Relaxed surfaces of NaAlO2 (R-3m)

Miller indices refer to the conventional cell with roughly a = 2.9 Å, c = 15.8 Å. A slab's termination, or an adsorbate's site, needn't be the most stable one. Unless it was free, the lattice is the bulk crystal's, which may come from another functional.

A (10-14) slab (7 Al, 7 Na and 14 O atoms), relaxed in r2SCAN:
28
Lattice="2.8655 0 0 0 6.2316 0 0 0 27.7767" pbc="T T F"
Na 1.433 2.23 7.306
O 0 4.141 7.399
O 0 0.384 7.717
Al 1.433 5.294 7.724
O 1.433 5.413 9.568
Al 0 0.494 9.681
Na 0 3.537 9.66
O 1.433 1.751 9.831
O 0 0.519 11.618
Al 1.433 1.796 11.787
Na 1.433 4.909 11.788
O 0 3.081 11.951
O 1.433 1.83 13.721
Na 0 0 13.888
Al 0 3.116 13.888
O 1.433 4.402 14.056
O 0 3.15 15.826
Na 1.433 1.323 15.988
Al 1.433 4.436 15.99
O 0 5.713 16.159
O 1.433 4.48 17.946
Na 0 2.695 18.117
Al 0 5.738 18.096
O 1.433 0.819 18.208
Al 1.433 0.938 20.053
O 0 5.847 20.06
O 0 2.091 20.378
Na 1.433 4.002 20.471
